Relaxed structures: Cmcm BaZnOS(010) on F-43m AlP(100)

4 cells of BaZnOS(010) on 6 of AlP(100), with [100] along [01-1]; the film is strained by −1.7% and −4.9% in the plane and +2.8% along its normal. The learned potential PET-MAD placed the film on the substrate, for up to three pairs of terminations. DFT then relaxed up to 6 Å on each side of the interface, with the rest of the substrate held and the rest of the film rigid, and the same atoms of each slab alone.

The interface (42 Al, 24 Ba, 24 O, 42 P, 24 S and 24 Zn atoms), relaxed in r2SCAN+rVV10:
180
Lattice="0 7.7267 0 -11.59 -3.8633 0 0 0 50.4" pbc="T T F"
Al -9.655 -1.929 6.715
P -5.792 -0.247 6.687
P -9.658 0.253 6.688
P -1.931 0.253 6.688
Al -5.791 1.935 6.715
P -9.656 3.616 6.687
P -1.929 3.616 6.687
P -5.794 4.116 6.688
Al -1.928 5.798 6.715
Al -11.589 -3.863 8.095
Al -7.725 0 8.095
Al -3.864 -0.003 8.098
Al -7.727 3.86 8.098
Al -3.862 3.863 8.095
Al 0 3.86 8.098
P -11.572 -1.934 9.488
P -7.743 -1.933 9.486
P -7.709 1.929 9.488
P -3.88 1.931 9.486
P -3.846 5.792 9.488
P -0.017 5.794 9.486
Al -9.658 1.931 10.838
Al -1.932 1.931 10.838
Al -5.795 5.794 10.838
Al -9.655 -1.931 10.863
Al -5.792 1.932 10.863
Al -1.929 5.796 10.863
P -9.658 0 12.215
P -5.795 0 12.215
P -1.932 0 12.215
P -9.658 3.863 12.215
P -5.795 3.863 12.215
P -1.932 3.863 12.215
Al -7.727 0 13.581
Al -3.863 0 13.581
Al 0 0 13.581
Al -7.727 3.863 13.581
Al -3.863 3.863 13.581
Al 0 3.863 13.581
P -7.727 -1.932 14.947
P -7.727 1.932 14.947
P -3.863 1.932 14.947
P 0 1.932 14.947
P -3.863 5.795 14.947
P 0 5.795 14.947
Al -9.658 -1.932 16.312
Al -5.795 -1.932 16.312
Al -9.658 1.932 16.312
Al -5.795 1.932 16.312
Al -1.932 1.932 16.312
Al -1.932 5.795 16.312
P -9.658 0 17.678
P -5.795 0 17.678
P -1.932 0 17.678
P -9.658 3.863 17.678
P -5.795 3.863 17.678
P -1.932 3.863 17.678
Al -7.752 -0.034 19.02
Al -3.832 -0.003 18.986
Al -3.838 3.829 19.02
Al -7.758 3.86 18.985
Al 0 0.011 19.141
Al 0 3.905 19.171
P -7.791 -1.981 20.349
P -7.897 1.937 20.288
P -3.798 1.882 20.349
P -3.693 5.8 20.288
P 0 1.938 20.597
P -0.001 5.865 20.663
Al -5.906 1.865 21.434
Al -5.684 5.729 21.435
Al -9.581 -1.892 21.942
Al -2.008 1.972 21.942
Al -9.546 1.987 21.996
Al -2.045 5.851 21.997
P -6.292 -0.129 22.698
P -5.297 3.733 22.698
P -9.39 0.02 23.359
P -2.199 3.884 23.36
P -2.193 0.095 23.503
P -9.397 3.957 23.502
Al -4.415 0.581 23.57
Al -7.175 4.44 23.568
Al 0.001 3.842 23.928
S -5.613 1.705 25.432
S -5.974 5.569 25.43
S -11.588 -1.894 25.527
S -11.588 1.813 25.517
Ba -8.662 1.792 26.391
Ba -2.925 5.655 26.39
Zn -11.588 3.8 26.647
Ba -8.771 -2.016 26.657
Zn -5.825 -0.187 26.686
Ba -2.814 1.847 26.657
Zn -5.761 3.678 26.686
Zn -11.588 -0.048 26.84
O -4.327 -0.265 27.933
O -1.456 -0.104 27.943
O -7.257 3.599 27.935
O -10.127 3.758 27.941
O -7.261 -0.085 27.982
O -4.322 3.78 27.98
O -10.112 -0.06 28.069
O -1.47 3.802 28.072
Zn -2.901 -0.173 29.265
Zn -8.684 3.69 29.265
Ba -11.588 -2.04 29.424
Zn -8.665 -0.084 29.351
Ba -5.804 1.777 29.373
Ba -11.588 1.855 29.392
Zn -2.919 3.78 29.351
Ba -5.781 5.641 29.373
S -8.673 -2.08 30.519
S -2.913 1.783 30.519
S -8.684 1.827 30.605
S -2.902 5.69 30.605
S -11.588 -0.123 32.003
S -5.793 -0.123 32.003
S -11.588 3.741 32.003
S -5.793 3.741 32.003
Ba -8.69 -0.125 33.181
Ba -2.895 -0.125 33.181
Ba -8.69 3.738 33.181
Ba -2.895 3.738 33.181
Zn -11.587 -2.055 33.257
Zn -11.587 1.808 33.257
Zn -5.792 1.808 33.257
Zn -5.792 5.672 33.257
O -10.137 -2.054 34.579
O -7.237 -2.061 34.584
O -10.137 1.809 34.579
O -7.237 1.803 34.584
O -4.342 1.809 34.579
O -1.442 1.803 34.584
O -4.342 5.672 34.579
O -1.442 5.666 34.584
Zn -8.689 -2.056 35.905
Zn -8.689 1.807 35.905
Zn -2.893 1.807 35.905
Zn -2.893 5.671 35.905
Ba -11.586 -0.126 35.982
Ba -5.791 -0.126 35.982
Ba -11.586 3.738 35.982
Ba -5.791 3.738 35.982
S -8.69 -0.124 37.158
S -2.895 -0.123 37.158
S -8.69 3.74 37.158
S -2.895 3.74 37.158
S -11.588 -2.054 38.599
S -11.588 1.809 38.599
S -5.793 1.809 38.599
S -5.793 5.672 38.599
Ba -8.692 -2.053 39.793
Zn -5.797 -0.123 39.83
Ba -8.692 1.811 39.793
Ba -2.897 1.811 39.793
Zn -5.797 3.74 39.83
Zn -0.002 3.741 39.83
Ba -2.897 5.674 39.793
Zn -0.002 7.604 39.83
O -10.166 -0.124 41.178
O -7.232 -0.126 41.167
O -4.371 -0.124 41.178
O -1.437 -0.126 41.167
O -10.166 3.739 41.178
O -7.232 3.737 41.167
O -4.371 3.739 41.178
O -1.437 3.737 41.167
Zn -8.693 -0.124 42.519
Zn -2.898 -0.124 42.519
Ba -5.795 1.805 42.5
Ba 0 1.805 42.5
Zn -8.693 3.74 42.519
Zn -2.898 3.74 42.519
Ba -5.795 5.668 42.5
Ba 0 5.668 42.5
S -8.693 -2.055 43.751
S -8.693 1.808 43.751
S -2.898 1.808 43.751
S -2.898 5.672 43.751

The strained slab of Cmcm BaZnOS(010) alone (24 Ba, 24 O, 24 S and 24 Zn atoms), relaxed in r2SCAN+rVV10:
96
Lattice="0 7.7267 0 -11.59 -3.8633 0 0 0 32" pbc="T T F"
S -5.798 1.803 6.846
S 0.001 1.805 6.845
S -5.794 5.667 6.846
S -0.002 5.668 6.846
Ba -8.691 -2.063 8.097
Zn -5.795 -0.128 8.074
Ba -8.694 1.8 8.096
Ba -2.898 1.8 8.093
Zn -5.794 3.734 8.074
Zn 0.001 3.734 8.073
Ba -2.898 5.664 8.099
Zn 0.001 7.599 8.074
O -10.121 -0.131 9.42
O -7.264 -0.131 9.421
O -4.325 -0.129 9.42
O -1.469 -0.128 9.421
O -10.12 3.731 9.42
O -7.264 3.733 9.42
O -4.325 3.73 9.421
O -1.469 3.733 9.42
Zn -8.692 -0.129 10.768
Zn -2.897 -0.127 10.768
Ba -5.795 1.802 10.792
Ba -0.001 1.803 10.79
Zn -8.692 3.734 10.767
Zn -2.897 3.733 10.768
Ba -5.796 5.665 10.791
Ba 0 5.666 10.791
S -8.693 -2.062 12.004
S -8.693 1.803 12.004
S -2.897 1.802 12.004
S -2.897 5.666 12.002
S -11.587 -0.129 13.407
S -5.792 -0.129 13.407
S -11.587 3.734 13.407
S -5.792 3.734 13.407
Ba -8.689 -0.131 14.585
Ba -2.893 -0.131 14.585
Ba -8.689 3.732 14.585
Ba -2.893 3.732 14.585
Zn -11.586 -2.061 14.661
Zn -11.586 1.802 14.661
Zn -5.791 1.802 14.661
Zn -5.791 5.665 14.661
O -10.136 -2.061 15.983
O -7.236 -2.067 15.988
O -10.136 1.803 15.983
O -7.236 1.796 15.988
O -4.341 1.803 15.983
O -1.441 1.796 15.988
O -4.341 5.666 15.983
O -1.441 5.66 15.988
Zn -8.688 -2.062 17.309
Zn -8.688 1.801 17.309
Zn -2.892 1.801 17.309
Zn -2.892 5.664 17.309
Ba -11.585 -0.132 17.386
Ba -5.79 -0.132 17.386
Ba -11.585 3.731 17.386
Ba -5.79 3.731 17.386
S -8.689 -0.13 18.562
S -2.894 -0.13 18.562
S -8.689 3.734 18.562
S -2.894 3.734 18.562
S -11.587 -2.061 20.003
S -11.587 1.803 20.003
S -5.792 1.803 20.003
S -5.792 5.666 20.003
Ba -8.691 -2.059 21.197
Zn -5.796 -0.129 21.234
Ba -8.691 1.804 21.197
Ba -2.896 1.805 21.197
Zn -5.796 3.734 21.234
Zn -0.001 3.734 21.234
Ba -2.896 5.668 21.197
Zn -0.001 7.598 21.234
O -10.165 -0.13 22.582
O -7.23 -0.133 22.571
O -4.37 -0.13 22.582
O -1.435 -0.133 22.571
O -10.165 3.733 22.582
O -7.23 3.731 22.571
O -4.37 3.733 22.582
O -1.435 3.731 22.571
Zn -8.692 -0.13 23.923
Zn -2.897 -0.13 23.923
Ba -5.794 1.799 23.904
Ba 0.001 1.799 23.904
Zn -8.692 3.733 23.923
Zn -2.897 3.734 23.923
Ba -5.794 5.662 23.904
Ba 0.001 5.662 23.904
S -8.692 -2.061 25.155
S -8.692 1.802 25.155
S -2.897 1.802 25.155
S -2.897 5.665 25.155

The interface (42 Al, 24 Ba, 24 O, 42 P, 24 S and 24 Zn atoms), relaxed in r2SCAN+rVV10:
180
Lattice="0 7.7267 0 -11.59 -3.8633 0 0 0 51.84" pbc="T T F"
P -5.793 -0.013 6.544
P -9.656 3.85 6.544
P -1.929 3.85 6.544
Al -7.234 -0.001 8.236
Al -4.359 0.002 8.24
Al -11.097 3.862 8.236
Al -8.222 3.865 8.24
Al -3.37 3.862 8.236
Al -0.495 3.865 8.24
P -11.588 -1.932 9.508
P -7.73 -1.93 9.511
P -7.725 1.931 9.508
P -3.867 1.934 9.511
P -3.861 5.794 9.508
P -0.004 5.797 9.511
Al -9.658 -1.901 10.892
Al -9.657 1.899 10.887
Al -1.93 1.899 10.887
Al -5.795 1.963 10.892
Al -5.793 5.763 10.887
Al -1.932 5.826 10.892
P -5.794 -0.003 12.228
P -9.658 3.861 12.228
P -1.931 3.861 12.228
P -9.659 0 12.267
P -1.932 0 12.267
P -5.795 3.864 12.267
Al -7.727 0 13.608
Al -3.863 0 13.608
Al 0 0 13.608
Al -7.727 3.863 13.608
Al -3.863 3.863 13.608
Al 0 3.863 13.608
P -7.727 -1.932 14.974
P -7.727 1.932 14.974
P -3.863 1.932 14.974
P 0 1.932 14.974
P -3.863 5.795 14.974
P 0 5.795 14.974
Al -9.658 -1.932 16.34
Al -5.795 -1.932 16.34
Al -9.658 1.932 16.34
Al -5.795 1.932 16.34
Al -1.932 1.932 16.34
Al -1.932 5.795 16.34
P -9.658 0 17.706
P -5.795 0 17.706
P -1.932 0 17.706
P -9.658 3.863 17.706
P -5.795 3.863 17.706
P -1.932 3.863 17.706
Al -7.727 0 19.072
Al -3.863 0 19.072
Al 0 0 19.072
Al -7.727 3.863 19.072
Al -3.863 3.863 19.072
Al 0 3.863 19.072
P -11.572 -1.926 20.438
P -7.752 -1.923 20.439
P -7.751 1.925 20.446
P -3.871 1.927 20.442
P -0.032 5.787 20.426
P -3.822 5.796 20.465
Al -5.8 -1.919 21.753
Al -9.715 1.916 21.797
Al -5.81 1.924 21.796
Al -1.927 1.89 21.784
Al -9.663 -1.867 21.866
Al -1.889 5.758 21.887
P -9.759 3.846 23.099
P -5.87 3.88 23.125
P -5.804 -0.009 23.193
P -1.823 3.755 23.221
P -1.864 0.012 23.254
P -9.626 0.091 23.263
Al -3.865 4.151 24.238
Al -3.851 -0.519 24.324
Al -7.878 4.06 24.445
Al -11.503 -3.249 24.57
Al -11.447 -0.697 24.581
Al -7.663 -0.042 24.679
P -8.387 -1.916 25.826
P -7.749 2.143 25.787
P -3.515 5.614 25.886
S -5.942 3.209 26.649
S -0.126 7.622 26.845
S -0.105 3.743 26.871
S -5.768 -0.096 27.135
Zn -5.92 5.57 28.031
Ba -8.73 -0.084 28.21
Zn -0.048 1.807 28.17
Ba -3.027 3.638 28.184
Ba -8.784 3.774 28.224
Zn -0.103 5.667 28.153
Ba -2.99 -0.204 28.286
Zn -5.88 1.74 28.38
O -7.287 -2.149 29.536
O -10.291 1.825 29.547
O -1.51 1.783 29.519
O -4.45 5.454 29.485
O -1.551 5.588 29.484
O -10.255 -2.048 29.553
O -7.324 1.834 29.672
O -4.418 1.826 29.654
Zn -8.767 -2.089 30.842
Zn -3.007 5.558 30.826
Ba -5.891 -0.211 30.907
Zn -8.824 1.804 30.895
Zn -2.943 1.781 30.906
Ba -0.078 3.715 30.938
Ba -5.889 3.705 31.003
Ba -0.092 7.578 30.951
S -8.779 -0.16 32.103
S -2.992 -0.211 32.064
S -8.822 3.732 32.143
S -2.945 3.696 32.159
S -5.885 1.768 33.573
S -0.09 1.768 33.573
S -5.885 5.631 33.573
S -0.09 5.631 33.573
Ba -8.782 -2.098 34.75
Zn -5.884 -0.165 34.826
Ba -8.782 1.765 34.75
Ba -2.987 1.765 34.75
Zn -5.884 3.699 34.826
Zn -0.089 3.699 34.826
Ba -2.987 5.629 34.75
Zn -0.089 7.562 34.826
O -10.229 -0.164 36.149
O -4.434 -0.164 36.149
O -10.229 3.699 36.149
O -4.434 3.699 36.149
O -7.329 -0.17 36.154
O -1.534 -0.17 36.154
O -7.329 3.693 36.154
O -1.534 3.693 36.154
Zn -8.781 -0.166 37.474
Zn -2.986 -0.166 37.474
Zn -8.781 3.698 37.474
Zn -2.986 3.697 37.474
Ba -5.883 1.765 37.551
Ba -0.088 1.765 37.551
Ba -5.883 5.628 37.551
Ba -0.088 5.628 37.551
S -8.782 -2.096 38.727
S -8.782 1.767 38.727
S -2.987 1.767 38.727
S -2.987 5.63 38.727
S -5.885 -0.164 40.168
S -5.885 3.699 40.168
S -0.09 3.699 40.168
S -0.09 7.563 40.168
Ba -8.784 -0.162 41.362
Ba -2.989 -0.162 41.362
Zn -5.889 1.767 41.4
Zn -0.094 1.767 41.4
Ba -8.784 3.701 41.362
Ba -2.989 3.701 41.362
Zn -5.889 5.631 41.4
Zn -0.094 5.631 41.4
O -10.258 -2.097 42.747
O -7.324 -2.099 42.737
O -10.258 1.766 42.747
O -7.324 1.764 42.737
O -4.463 1.766 42.747
O -1.528 1.764 42.737
O -4.463 5.63 42.747
O -1.528 5.627 42.737
Zn -8.785 -2.097 44.089
Ba -5.887 -0.168 44.069
Zn -8.785 1.767 44.089
Zn -2.99 1.767 44.089
Ba -5.887 3.695 44.069
Ba -0.092 3.695 44.069
Zn -2.99 5.63 44.089
Ba -0.092 7.559 44.069
S -8.785 -0.165 45.321
S -2.99 -0.165 45.321
S -8.785 3.699 45.321
S -2.99 3.699 45.321
